Relaxed surfaces of Ta5Si3 (I4/mcm)

Miller indices refer to the conventional cell with roughly a = 6.5 Å, c = 11.9 Å. A slab's termination, or an adsorbate's site, needn't be the most stable one. Unless it was free, the lattice is the bulk crystal's, which may come from another functional.

A (213) slab (48 Si and 80 Ta atoms), relaxed in r2SCAN:
128
Lattice="14.5978 0 0 -2.9196 14.7398 0 0 0 24.2928" pbc="T T F"
Ta 11.667 14.429 7.622
Si 6.93 0.682 8.123
Si 5.464 8.051 8.133
Si 10.507 0.671 8.15
Si 8.756 4.123 8.203
Si 9.092 8.023 8.172
Si 7.317 11.503 8.194
Ta 4.476 5.695 8.428
Ta 3.035 13.052 8.415
Si 1.877 1.14 8.46
Ta -0.007 2.974 8.513
Ta -1.46 10.46 8.52
Si 12.789 1.141 8.592
Ta 2.935 8.134 8.647
Si 0.362 8.435 8.592
Si 11.386 8.496 8.612
Ta 4.417 0.752 8.658
Ta 1.088 5.873 8.664
Ta -0.469 13.273 8.66
Ta 6.328 3.294 8.801
Ta 10.57 5.957 8.821
Ta 4.875 10.656 8.796
Ta 9.156 13.346 8.762
Ta 11.154 3.169 8.883
Ta 9.726 10.529 8.872
Ta 5.839 13.645 8.938
Ta 7.298 6.28 8.954
Si 13.094 5.003 9.132
Ta 1.42 10.874 9.243
Si 11.605 12.387 9.221
Ta 2.874 3.527 9.251
Ta 8.738 1.797 9.676
Ta 7.289 9.177 9.654
Ta 13.094 7.394 10.282
Ta 14.581 0.034 10.366
Si 2.93 5.868 10.502
Si 1.464 13.237 10.466
Si 4.708 2.358 10.61
Si 3.257 9.734 10.615
Si 1.103 2.373 10.685
Si -0.364 9.742 10.671
Ta 6.345 0.325 10.797
Ta 11.21 0.33 10.81
Ta 8.753 4.673 10.806
Ta 4.887 7.694 10.812
Ta 9.736 7.697 10.813
Ta 7.301 12.05 10.8
Ta 13.128 2.611 10.912
Ta 11.67 9.966 10.924
Ta 0.473 4.931 11.135
Ta 5.354 4.896 11.116
Ta 3.907 12.274 11.103
Ta 2.886 0.573 11.197
Si 10.561 2.791 11.24
Ta 1.433 7.946 11.183
Si 9.094 10.161 11.235
Ta -0.988 12.3 11.153
Si 6.979 2.838 11.262
Si 5.531 10.204 11.266
Ta 11.67 5.19 11.501
Ta 10.213 12.548 11.527
Si 7.282 6.738 11.616
Si 5.837 14.127 11.579
Ta 1.459 10.847 12.137
Ta 2.92 3.463 12.156
Si 13.14 0.182 12.714
Si 11.695 7.571 12.676
Ta 8.764 1.762 12.766
Ta 7.307 9.119 12.792
Si 13.446 4.105 13.027
Si 11.998 11.471 13.03
Ta 5.367 2.009 13.14
Si 9.883 4.148 13.058
Ta 2.946 6.363 13.11
Si 8.416 11.519 13.053
Ta 1.493 13.736 13.096
Ta 0.472 2.035 13.19
Ta -0.975 9.413 13.177
Ta 3.907 9.378 13.158
Ta 7.307 4.344 13.368
Ta 5.849 11.698 13.381
Ta 11.676 2.259 13.493
Ta -0.508 6.615 13.481
Ta 9.242 6.612 13.48
Ta 10.224 9.636 13.487
Ta -1.966 13.985 13.496
Ta 7.767 13.979 13.483
Si 4.743 4.567 13.622
Si 3.276 11.936 13.607
Si 1.122 4.576 13.677
Si -0.329 11.951 13.683
Si 2.915 1.072 13.827
Si 1.449 8.441 13.791
Ta 4.396 14.276 13.927
Ta 5.883 6.915 14.011
Ta 11.688 5.132 14.639
Ta 10.239 12.512 14.617
Ta 1.506 10.782 15.041
Si 7.373 1.922 15.072
Ta 2.959 3.435 15.05
Si 5.884 9.307 15.16
Ta 11.679 8.03 15.339
Ta 13.138 0.664 15.355
Ta 9.251 3.781 15.421
Ta 7.823 11.14 15.41
Ta 9.821 0.963 15.53
Ta -0.495 3.653 15.497
Ta 8.407 8.352 15.472
Ta -1.949 11.015 15.492
Ta 4.849 1.036 15.633
Ta 1.445 6.175 15.646
Ta 3.291 8.436 15.628
Ta -0.038 13.557 15.635
Si 7.591 5.813 15.681
Si 4.017 5.874 15.701
Si 6.189 13.168 15.701
Ta 5.839 3.849 15.773
Ta 4.386 11.335 15.78
Si 2.502 13.17 15.833
Ta 1.344 1.258 15.878
Ta -0.097 8.615 15.865
Si 11.66 2.807 16.099
Si 9.885 6.287 16.121
Si 10.221 10.186 16.09
Si 8.47 13.639 16.143
Si -1.085 6.259 16.16
Si -2.551 13.628 16.17
Ta 4.391 14.62 16.671

A (213) slab with H added as an adsorbate (1 H, 48 Si and 80 Ta atoms), relaxed in r2SCAN with the first 65 atoms held:
129
Lattice="14.5978 0 0 -2.9196 14.7398 0 0 0 24.2928" pbc="T T F"
Ta 11.667 14.429 6.372
Si 6.93 0.682 6.873
Si 10.507 0.671 6.9
Si 9.092 8.023 6.922
Si 5.464 8.051 6.883
Si 7.317 11.503 6.944
Si 8.756 4.123 6.953
Si 1.877 1.14 7.21
Ta 4.476 5.695 7.178
Ta 3.035 13.052 7.165
Si 12.789 1.141 7.342
Ta -0.007 2.974 7.263
Si 0.362 8.435 7.342
Ta -1.46 10.46 7.27
Ta 4.417 0.752 7.408
Ta 1.088 5.873 7.414
Ta 2.935 8.134 7.397
Si 11.386 8.496 7.362
Ta -0.469 13.273 7.41
Ta 4.875 10.656 7.546
Ta 9.156 13.346 7.512
Ta 11.154 3.169 7.633
Ta 6.328 3.294 7.551
Ta 10.57 5.957 7.571
Ta 9.726 10.529 7.622
Ta 7.298 6.28 7.704
Ta 5.839 13.645 7.688
Si 13.094 5.003 7.882
Ta 2.874 3.527 8.001
Ta 1.42 10.874 7.993
Si 11.605 12.387 7.971
Ta 8.738 1.797 8.426
Ta 7.289 9.177 8.404
Ta 13.094 7.394 9.032
Ta 14.581 0.034 9.116
Si 1.464 13.237 9.216
Si 2.93 5.868 9.252
Si 1.103 2.373 9.435
Si 4.708 2.358 9.36
Si -0.364 9.742 9.421
Si 3.257 9.734 9.365
Ta 6.345 0.325 9.547
Ta 7.301 12.05 9.55
Ta 11.21 0.33 9.56
Ta 8.753 4.673 9.556
Ta 4.887 7.694 9.562
Ta 9.736 7.697 9.563
Ta 13.128 2.611 9.662
Ta 11.67 9.966 9.674
Ta 2.886 0.573 9.947
Ta 0.473 4.931 9.885
Ta 5.354 4.896 9.866
Ta 1.433 7.946 9.933
Ta -0.988 12.3 9.903
Ta 3.907 12.274 9.853
Si 6.979 2.838 10.012
Si 10.561 2.791 9.99
Si 5.531 10.204 10.016
Si 9.094 10.161 9.985
Ta 11.67 5.19 10.251
Ta 10.213 12.548 10.277
Si 5.837 14.127 10.329
Si 7.282 6.738 10.366
Ta 2.92 3.463 10.906
Ta 1.459 10.847 10.887
Si 11.696 7.569 11.428
Si 13.14 0.18 11.464
Ta 8.763 1.761 11.515
Ta 7.307 9.119 11.541
Si 9.881 4.147 11.809
Si 13.446 4.105 11.776
Si 8.416 11.519 11.803
Si 11.996 11.47 11.78
Ta 1.498 13.738 11.846
Ta 0.471 2.033 11.94
Ta 5.367 2.01 11.89
Ta 2.942 6.362 11.859
Ta -0.975 9.411 11.932
Ta 3.909 9.388 11.909
Ta 7.306 4.345 12.119
Ta 5.848 11.697 12.131
Ta 11.677 2.258 12.243
Ta -0.501 6.616 12.231
Ta 9.24 6.61 12.228
Ta 10.224 9.635 12.236
Ta -1.966 13.985 12.247
Ta 7.768 13.978 12.232
Si 1.121 4.57 12.421
Si 4.742 4.565 12.37
Si 3.277 11.938 12.358
Si -0.331 11.956 12.428
Si 1.458 8.453 12.527
Si 2.917 1.073 12.577
Ta 4.396 14.276 12.677
Ta 5.883 6.913 12.751
Ta 11.69 5.131 13.387
Ta 10.239 12.514 13.368
Si 7.372 1.922 13.823
Ta 2.95 3.439 13.8
Ta 1.496 10.795 13.789
Si 5.885 9.301 13.909
Ta 13.141 0.662 14.104
Ta 11.687 8.032 14.091
Ta -0.491 3.658 14.244
Ta 9.252 3.781 14.172
Ta 8.411 8.352 14.219
Ta -1.942 11.011 14.24
Ta 7.823 11.137 14.159
Ta 9.821 0.961 14.277
Ta 4.849 1.037 14.386
Si 7.591 5.813 14.432
Si 4.024 5.871 14.424
Ta 1.439 6.172 14.406
Ta 3.287 8.462 14.412
Si 6.184 13.163 14.45
Ta -0.034 13.556 14.384
Ta 5.843 3.85 14.519
Ta 4.38 11.321 14.529
Ta 1.35 1.252 14.63
Ta -0.097 8.608 14.608
Si 2.505 13.172 14.579
Si 11.663 2.803 14.848
Si 10.221 10.189 14.838
Si -1.089 6.247 14.911
Si 9.888 6.287 14.868
Si -2.548 13.625 14.923
Si 8.467 13.638 14.89
Ta 4.392 14.62 15.421
H 1.656 7.817 15.464

A (213) slab with H added as an adsorbate (1 H, 48 Si and 80 Ta atoms), relaxed in r2SCAN with the first 65 atoms held:
129
Lattice="14.5978 0 0 -2.9196 14.7398 0 0 0 24.2928" pbc="T T F"
Ta 11.667 14.429 6.372
Si 6.93 0.682 6.873
Si 10.507 0.671 6.9
Si 9.092 8.023 6.922
Si 5.464 8.051 6.883
Si 7.317 11.503 6.944
Si 8.756 4.123 6.953
Si 1.877 1.14 7.21
Ta 4.476 5.695 7.178
Ta 3.035 13.052 7.165
Si 12.789 1.141 7.342
Ta -0.007 2.974 7.263
Si 0.362 8.435 7.342
Ta -1.46 10.46 7.27
Ta 4.417 0.752 7.408
Ta 1.088 5.873 7.414
Ta 2.935 8.134 7.397
Si 11.386 8.496 7.362
Ta -0.469 13.273 7.41
Ta 4.875 10.656 7.546
Ta 9.156 13.346 7.512
Ta 11.154 3.169 7.633
Ta 6.328 3.294 7.551
Ta 10.57 5.957 7.571
Ta 9.726 10.529 7.622
Ta 7.298 6.28 7.704
Ta 5.839 13.645 7.688
Si 13.094 5.003 7.882
Ta 2.874 3.527 8.001
Ta 1.42 10.874 7.993
Si 11.605 12.387 7.971
Ta 8.738 1.797 8.426
Ta 7.289 9.177 8.404
Ta 13.094 7.394 9.032
Ta 14.581 0.034 9.116
Si 1.464 13.237 9.216
Si 2.93 5.868 9.252
Si 1.103 2.373 9.435
Si 4.708 2.358 9.36
Si -0.364 9.742 9.421
Si 3.257 9.734 9.365
Ta 6.345 0.325 9.547
Ta 7.301 12.05 9.55
Ta 11.21 0.33 9.56
Ta 8.753 4.673 9.556
Ta 4.887 7.694 9.562
Ta 9.736 7.697 9.563
Ta 13.128 2.611 9.662
Ta 11.67 9.966 9.674
Ta 2.886 0.573 9.947
Ta 0.473 4.931 9.885
Ta 5.354 4.896 9.866
Ta 1.433 7.946 9.933
Ta -0.988 12.3 9.903
Ta 3.907 12.274 9.853
Si 6.979 2.838 10.012
Si 10.561 2.791 9.99
Si 5.531 10.204 10.016
Si 9.094 10.161 9.985
Ta 11.67 5.19 10.251
Ta 10.213 12.548 10.277
Si 5.837 14.127 10.329
Si 7.282 6.738 10.366
Ta 2.92 3.463 10.906
Ta 1.459 10.847 10.887
Si 11.694 7.569 11.423
Si 13.141 0.184 11.462
Ta 8.763 1.762 11.517
Ta 7.307 9.119 11.529
Si 9.884 4.149 11.81
Si 13.447 4.106 11.777
Si 8.418 11.519 11.802
Si 11.993 11.468 11.779
Ta 1.499 13.734 11.845
Ta 0.473 2.037 11.941
Ta 5.368 2.008 11.891
Ta 2.949 6.36 11.856
Ta -0.982 9.408 11.922
Ta 3.903 9.39 11.919
Ta 7.308 4.342 12.12
Ta 5.852 11.7 12.121
Ta 11.674 2.257 12.244
Ta -0.51 6.617 12.227
Ta 9.243 6.614 12.231
Ta 10.219 9.633 12.236
Ta -1.969 13.986 12.247
Ta 7.77 13.978 12.229
Si 1.122 4.578 12.431
Si 4.742 4.563 12.371
Si 3.283 11.935 12.372
Si -0.34 11.959 12.418
Si 2.916 1.069 12.576
Si 1.456 8.435 12.555
Ta 4.396 14.275 12.676
Ta 5.883 6.905 12.762
Ta 11.692 5.13 13.391
Ta 10.239 12.513 13.369
Si 7.372 1.918 13.834
Ta 2.958 3.433 13.799
Si 5.914 9.317 13.843
Ta 1.466 10.796 13.764
Ta 13.141 0.665 14.105
Ta 11.678 8.028 14.085
Ta -0.496 3.644 14.246
Ta 9.252 3.778 14.173
Ta 8.413 8.351 14.229
Ta -1.951 11.015 14.237
Ta 7.822 11.136 14.155
Ta 9.822 0.961 14.278
Ta 4.846 1.031 14.385
Si 7.595 5.812 14.429
Si 4.012 5.876 14.449
Ta 1.447 6.193 14.392
Ta 3.311 8.454 14.414
Si 6.186 13.163 14.437
Ta -0.038 13.551 14.382
Ta 5.841 3.854 14.522
Ta 1.349 1.254 14.63
Ta -0.114 8.628 14.61
Ta 4.37 11.296 14.579
Si 2.499 13.157 14.568
Si 10.218 10.187 14.837
Si 11.66 2.803 14.851
Si -1.08 6.258 14.908
Si 9.889 6.284 14.872
Si -2.55 13.625 14.921
Si 8.465 13.637 14.888
Ta 4.386 14.594 15.418
H 3.702 9.883 15.684

A (213) slab with OH added as an adsorbate (1 H, 1 O, 48 Si and 80 Ta atoms), relaxed in r2SCAN with the first 65 atoms held:
130
Lattice="14.5978 0 0 -2.9196 14.7398 0 0 0 24.2928" pbc="T T F"
Ta 11.667 14.429 6.372
Si 6.93 0.682 6.873
Si 10.507 0.671 6.9
Si 9.092 8.023 6.922
Si 5.464 8.051 6.883
Si 7.317 11.503 6.944
Si 8.756 4.123 6.953
Si 1.877 1.14 7.21
Ta 4.476 5.695 7.178
Ta 3.035 13.052 7.165
Si 12.789 1.141 7.342
Ta -0.007 2.974 7.263
Si 0.362 8.435 7.342
Ta -1.46 10.46 7.27
Ta 4.417 0.752 7.408
Ta 1.088 5.873 7.414
Ta 2.935 8.134 7.397
Si 11.386 8.496 7.362
Ta -0.469 13.273 7.41
Ta 4.875 10.656 7.546
Ta 9.156 13.346 7.512
Ta 11.154 3.169 7.633
Ta 6.328 3.294 7.551
Ta 10.57 5.957 7.571
Ta 9.726 10.529 7.622
Ta 7.298 6.28 7.704
Ta 5.839 13.645 7.688
Si 13.094 5.003 7.882
Ta 2.874 3.527 8.001
Ta 1.42 10.874 7.993
Si 11.605 12.387 7.971
Ta 8.738 1.797 8.426
Ta 7.289 9.177 8.404
Ta 13.094 7.394 9.032
Ta 14.581 0.034 9.116
Si 1.464 13.237 9.216
Si 2.93 5.868 9.252
Si 1.103 2.373 9.435
Si 4.708 2.358 9.36
Si -0.364 9.742 9.421
Si 3.257 9.734 9.365
Ta 6.345 0.325 9.547
Ta 7.301 12.05 9.55
Ta 11.21 0.33 9.56
Ta 8.753 4.673 9.556
Ta 4.887 7.694 9.562
Ta 9.736 7.697 9.563
Ta 13.128 2.611 9.662
Ta 11.67 9.966 9.674
Ta 2.886 0.573 9.947
Ta 0.473 4.931 9.885
Ta 5.354 4.896 9.866
Ta 1.433 7.946 9.933
Ta -0.988 12.3 9.903
Ta 3.907 12.274 9.853
Si 6.979 2.838 10.012
Si 10.561 2.791 9.99
Si 5.531 10.204 10.016
Si 9.094 10.161 9.985
Ta 11.67 5.19 10.251
Ta 10.213 12.548 10.277
Si 5.837 14.127 10.329
Si 7.282 6.738 10.366
Ta 2.92 3.463 10.906
Ta 1.459 10.847 10.887
Si 11.695 7.571 11.426
Si 13.141 0.183 11.466
Ta 8.76 1.76 11.521
Ta 7.307 9.12 11.543
Si 9.884 4.149 11.805
Si 13.445 4.103 11.777
Si 8.414 11.523 11.804
Si 11.997 11.472 11.781
Ta 1.496 13.736 11.845
Ta 0.474 2.035 11.943
Ta 5.379 2.003 11.898
Ta 2.948 6.365 11.86
Ta -0.977 9.412 11.929
Ta 3.908 9.384 11.911
Ta 7.309 4.344 12.118
Ta 5.846 11.707 12.119
Ta -0.509 6.615 12.229
Ta 9.24 6.61 12.229
Ta 10.221 9.635 12.237
Ta -1.963 13.986 12.246
Ta 7.764 13.988 12.23
Ta 11.673 2.256 12.25
Si 1.122 4.576 12.429
Si 4.744 4.566 12.367
Si 3.276 11.942 12.36
Si -0.329 11.951 12.433
Si 1.45 8.445 12.539
Si 2.925 1.072 12.577
Ta 4.383 14.279 12.593
Ta 5.879 6.915 12.764
Ta 11.689 5.134 13.388
Ta 10.238 12.515 13.369
Ta 2.96 3.437 13.799
Ta 1.504 10.79 13.792
Si 7.371 1.877 13.858
Si 5.884 9.309 13.911
Ta 13.137 0.662 14.11
Ta 11.678 8.03 14.089
Ta -0.498 3.649 14.248
Ta 9.248 3.779 14.163
Ta 8.405 8.357 14.217
Ta -1.955 11.013 14.241
Ta 7.815 11.15 14.16
Ta 9.815 0.962 14.308
Ta 4.843 1.02 14.398
Si 7.592 5.816 14.432
Si 4.017 5.874 14.45
Ta 1.446 6.179 14.395
Ta 3.29 8.438 14.378
Si 6.165 13.19 14.408
Ta -0.03 13.555 14.383
Ta 5.85 3.854 14.506
Ta 4.388 11.337 14.528
Ta 1.345 1.257 14.623
Ta -0.097 8.618 14.612
Si 2.531 13.196 14.574
Si 10.214 10.189 14.839
Si 11.655 2.808 14.852
Si -1.082 6.259 14.908
Si 9.884 6.287 14.87
Si -2.547 13.624 14.92
Si 8.458 13.635 14.89
Ta 4.419 14.61 15.61
O 7.444 0.153 17.461
H 7.496 0.486 18.354

A (213) slab with OH added as an adsorbate (1 H, 1 O, 48 Si and 80 Ta atoms), relaxed in r2SCAN with the first 65 atoms held:
130
Lattice="14.5978 0 0 -2.9196 14.7398 0 0 0 24.2928" pbc="T T F"
Ta 11.667 14.429 6.372
Si 6.93 0.682 6.873
Si 10.507 0.671 6.9
Si 9.092 8.023 6.922
Si 5.464 8.051 6.883
Si 7.317 11.503 6.944
Si 8.756 4.123 6.953
Si 1.877 1.14 7.21
Ta 4.476 5.695 7.178
Ta 3.035 13.052 7.165
Si 12.789 1.141 7.342
Ta -0.007 2.974 7.263
Si 0.362 8.435 7.342
Ta -1.46 10.46 7.27
Ta 4.417 0.752 7.408
Ta 1.088 5.873 7.414
Ta 2.935 8.134 7.397
Si 11.386 8.496 7.362
Ta -0.469 13.273 7.41
Ta 4.875 10.656 7.546
Ta 9.156 13.346 7.512
Ta 11.154 3.169 7.633
Ta 6.328 3.294 7.551
Ta 10.57 5.957 7.571
Ta 9.726 10.529 7.622
Ta 7.298 6.28 7.704
Ta 5.839 13.645 7.688
Si 13.094 5.003 7.882
Ta 2.874 3.527 8.001
Ta 1.42 10.874 7.993
Si 11.605 12.387 7.971
Ta 8.738 1.797 8.426
Ta 7.289 9.177 8.404
Ta 13.094 7.394 9.032
Ta 14.581 0.034 9.116
Si 1.464 13.237 9.216
Si 2.93 5.868 9.252
Si 1.103 2.373 9.435
Si 4.708 2.358 9.36
Si -0.364 9.742 9.421
Si 3.257 9.734 9.365
Ta 6.345 0.325 9.547
Ta 7.301 12.05 9.55
Ta 11.21 0.33 9.56
Ta 8.753 4.673 9.556
Ta 4.887 7.694 9.562
Ta 9.736 7.697 9.563
Ta 13.128 2.611 9.662
Ta 11.67 9.966 9.674
Ta 2.886 0.573 9.947
Ta 0.473 4.931 9.885
Ta 5.354 4.896 9.866
Ta 1.433 7.946 9.933
Ta -0.988 12.3 9.903
Ta 3.907 12.274 9.853
Si 6.979 2.838 10.012
Si 10.561 2.791 9.99
Si 5.531 10.204 10.016
Si 9.094 10.161 9.985
Ta 11.67 5.19 10.251
Ta 10.213 12.548 10.277
Si 5.837 14.127 10.329
Si 7.282 6.738 10.366
Ta 2.92 3.463 10.906
Ta 1.459 10.847 10.887
Si 11.693 7.571 11.428
Si 13.142 0.189 11.462
Ta 8.775 1.756 11.527
Ta 7.307 9.123 11.545
Si 13.445 4.102 11.778
Si 9.887 4.153 11.796
Si 8.411 11.537 11.803
Si 11.997 11.472 11.779
Ta 1.491 13.735 11.845
Ta 0.473 2.036 11.943
Ta 5.363 2.003 11.893
Ta 2.95 6.364 11.861
Ta -0.976 9.412 11.929
Ta 3.908 9.383 11.909
Ta 7.309 4.346 12.116
Ta 5.844 11.706 12.115
Ta 11.678 2.267 12.247
Ta -0.509 6.614 12.23
Ta 9.238 6.609 12.232
Ta 10.221 9.638 12.238
Ta -1.966 13.986 12.248
Ta 7.766 14.02 12.239
Si 1.123 4.577 12.429
Si 4.745 4.565 12.372
Si 3.272 11.94 12.359
Si -0.331 11.95 12.431
Si 1.45 8.444 12.541
Si 2.919 1.069 12.582
Ta 4.375 14.275 12.632
Ta 5.88 6.917 12.763
Ta 11.69 5.138 13.383
Ta 10.237 12.52 13.362
Si 7.372 1.905 13.814
Ta 2.959 3.434 13.801
Ta 1.503 10.79 13.791
Si 5.875 9.318 13.911
Ta 13.126 0.665 14.104
Ta 9.258 3.782 14.142
Ta 11.677 8.03 14.092
Ta -0.495 3.655 14.249
Ta 8.404 8.362 14.212
Ta -1.957 11.02 14.239
Ta 7.826 11.144 14.16
Si 6.188 13.17 14.346
Ta 4.849 1.019 14.397
Si 7.589 5.811 14.437
Si 4.017 5.87 14.448
Ta 1.445 6.178 14.397
Ta 3.294 8.436 14.379
Ta -0.047 13.553 14.381
Ta 9.788 0.958 14.509
Ta 5.847 3.846 14.518
Ta 4.377 11.358 14.535
Ta 1.332 1.264 14.626
Ta -0.098 8.617 14.613
Si 2.491 13.171 14.619
Si 10.221 10.19 14.84
Si 11.657 2.816 14.852
Si -1.083 6.259 14.909
Si 9.882 6.29 14.866
Si -2.562 13.632 14.922
Si 8.473 13.622 14.902
Ta 4.468 14.603 15.469
O 8.914 0.745 16.548
H 8.878 1.553 17.069

A (112) slab (18 Si and 30 Ta atoms), relaxed in r2SCAN with the first 23 atoms held:
48
Lattice="7.5131 0 0 0 9.2324 0 0 0 24.9929" pbc="T T F"
Si 3.413 2.308 5.951
Ta 5.639 0.953 6.581
Ta 5.639 3.663 6.581
Ta 0.755 2.308 6.672
Ta 2.916 0.048 7.114
Ta 2.916 4.568 7.114
Si 2.063 6.924 7.587
Ta 4.717 6.924 7.616
Ta 7.452 5.349 7.915
Ta 7.452 8.5 7.915
Ta 3.73 2.308 8.752
Si 1.426 1.107 8.871
Si 1.426 3.509 8.871
Si 5.125 4.624 8.923
Si 5.125 9.224 8.923
Ta 6.583 2.308 9.046
Si 0.683 6.924 9.842
Ta 2.82 5.4 9.99
Ta 2.82 8.448 9.99
Ta 5.63 6.924 10.246
Ta 0 0 10.719
Ta 0 4.616 10.719
Ta 1.883 2.308 11.192
Ta 4.696 0.768 11.454
Ta 4.696 3.849 11.454
Si 6.82 2.308 11.587
Ta 0.929 6.924 12.449
Si 2.368 4.623 12.546
Si 2.368 9.226 12.546
Si 6.084 5.731 12.577
Si 6.084 8.118 12.577
Ta 3.76 6.924 12.732
Si 5.341 2.308 13.432
Ta 0.022 0.803 13.552
Ta 0.022 3.813 13.552
Ta 2.806 2.308 13.893
Ta 4.713 4.634 14.487
Ta 4.713 9.215 14.487
Ta 6.641 6.924 14.851
Ta 1.877 5.36 15.058
Ta 1.877 8.488 15.058
Si 3.926 6.924 15.452
Ta 5.596 2.308 15.865
Si 7.001 0.068 16.038
Ta 0.933 2.308 15.994
Si 7.001 4.548 16.038
Si 3.252 1.125 16.322
Si 3.252 3.491 16.322

A (112) slab (18 Si and 30 Ta atoms), relaxed in r2SCAN with the first 25 atoms held:
48
Lattice="7.5131 0 0 0 9.2324 0 0 0 24.9929" pbc="T T F"
Si 3.247 1.124 6.183
Si 3.247 3.492 6.183
Si 6.991 0.064 6.46
Ta 0.924 2.308 6.505
Si 6.991 4.553 6.46
Ta 5.589 2.308 6.634
Si 3.921 6.924 7.091
Ta 1.871 5.361 7.444
Ta 1.871 8.488 7.444
Ta 6.632 6.924 7.668
Ta 4.708 4.636 8.028
Ta 4.708 9.213 8.028
Ta 2.801 2.308 8.606
Ta 0.011 0.803 8.94
Ta 0.011 3.813 8.94
Si 5.335 2.308 9.064
Ta 3.757 6.924 9.842
Si 2.338 0 9.953
Si 2.338 4.616 9.953
Si 6.095 5.728 9.953
Si 6.095 8.121 9.953
Ta 0.92 6.924 10.064
Si 6.83 2.308 10.897
Ta 4.693 0.784 11.045
Ta 4.693 3.832 11.045
Ta 1.892 2.308 11.332
Ta 0.013 4.624 11.774
Ta 0.013 9.225 11.774
Ta 5.616 6.924 12.239
Ta 2.813 5.423 12.53
Ta 2.813 8.425 12.53
Si 0.711 6.924 12.716
Ta 6.588 2.308 13.449
Si 1.428 1.104 13.634
Si 1.428 3.512 13.634
Si 5.127 4.624 13.573
Si 5.127 9.225 13.573
Ta 3.732 2.308 13.754
Ta 7.449 5.343 14.596
Ta 7.449 8.506 14.596
Ta 4.712 6.924 14.882
Si 2.058 6.924 14.96
Ta 2.918 0.05 15.394
Ta 2.918 4.566 15.394
Ta 0.754 2.308 15.83
Ta 5.639 0.957 15.919
Ta 5.639 3.66 15.919
Si 3.412 2.308 16.556

A (112) slab with H added as an adsorbate (1 H, 18 Si and 30 Ta atoms), relaxed in r2SCAN with the first 25 atoms held:
49
Lattice="7.5131 0 0 0 9.2324 0 0 0 24.9929" pbc="T T F"
Si 3.247 1.124 6.183
Si 3.247 3.492 6.183
Si 6.991 0.064 6.46
Ta 0.924 2.308 6.505
Si 6.991 4.553 6.46
Ta 5.589 2.308 6.634
Si 3.921 6.924 7.091
Ta 1.871 5.361 7.444
Ta 1.871 8.488 7.444
Ta 6.632 6.924 7.668
Ta 4.708 4.636 8.028
Ta 4.708 9.213 8.028
Ta 2.801 2.308 8.606
Ta 0.011 0.803 8.94
Ta 0.011 3.813 8.94
Si 5.335 2.308 9.064
Ta 3.757 6.924 9.842
Si 2.338 0 9.953
Si 2.338 4.616 9.953
Si 6.095 5.728 9.953
Si 6.095 8.121 9.953
Ta 0.92 6.924 10.064
Si 6.83 2.308 10.897
Ta 4.693 0.784 11.045
Ta 4.693 3.832 11.045
Ta 1.897 2.308 11.33
Ta 0.011 4.623 11.775
Ta 0.011 9.225 11.775
Ta 5.621 6.924 12.241
Ta 2.816 5.421 12.532
Ta 2.817 8.427 12.531
Si 0.718 6.925 12.717
Ta 6.588 2.308 13.452
Si 1.426 1.102 13.626
Si 1.426 3.513 13.625
Si 5.133 4.628 13.565
Si 5.133 9.221 13.564
Ta 3.735 2.308 13.756
Ta 7.459 5.352 14.598
Ta 7.459 8.495 14.599
Ta 4.731 6.925 14.901
Si 2.071 6.924 14.988
Ta 2.921 0.058 15.387
Ta 2.92 4.558 15.386
Ta 0.826 2.309 15.828
Ta 5.634 0.918 15.92
Ta 5.633 3.7 15.922
Si 3.448 2.309 16.566
H 6.67 2.309 16.99

A (112) slab with H added as an adsorbate (1 H, 18 Si and 30 Ta atoms), relaxed in r2SCAN with the first 25 atoms held:
49
Lattice="7.5131 0 0 0 9.2324 0 0 0 24.9929" pbc="T T F"
Si 3.247 1.124 6.183
Si 3.247 3.492 6.183
Si 6.991 0.064 6.46
Ta 0.924 2.308 6.505
Si 6.991 4.553 6.46
Ta 5.589 2.308 6.634
Si 3.921 6.924 7.091
Ta 1.871 5.361 7.444
Ta 1.871 8.488 7.444
Ta 6.632 6.924 7.668
Ta 4.708 4.636 8.028
Ta 4.708 9.213 8.028
Ta 2.801 2.308 8.606
Ta 0.011 0.803 8.94
Ta 0.011 3.813 8.94
Si 5.335 2.308 9.064
Ta 3.757 6.924 9.842
Si 2.338 0 9.953
Si 2.338 4.616 9.953
Si 6.095 5.728 9.953
Si 6.095 8.121 9.953
Ta 0.92 6.924 10.064
Si 6.83 2.308 10.897
Ta 4.693 0.784 11.045
Ta 4.693 3.832 11.045
Ta 1.891 2.309 11.33
Ta 0.014 4.624 11.775
Ta 0.015 9.224 11.773
Ta 5.614 6.929 12.242
Ta 2.819 5.422 12.532
Ta 2.817 8.425 12.536
Si 0.713 6.924 12.716
Ta 6.583 2.309 13.456
Si 5.147 4.623 13.548
Si 1.423 1.103 13.632
Si 1.427 3.507 13.619
Si 5.127 9.226 13.567
Ta 3.732 2.312 13.758
Ta 7.47 5.331 14.602
Ta 7.442 8.501 14.596
Ta 4.708 6.924 14.914
Si 2.05 6.93 14.961
Ta 2.916 0.053 15.386
Ta 2.912 4.56 15.401
Ta 0.768 2.336 15.826
Ta 5.64 0.96 15.913
Ta 5.635 3.67 15.922
H 4.44 5.396 16.293
Si 3.422 2.297 16.57
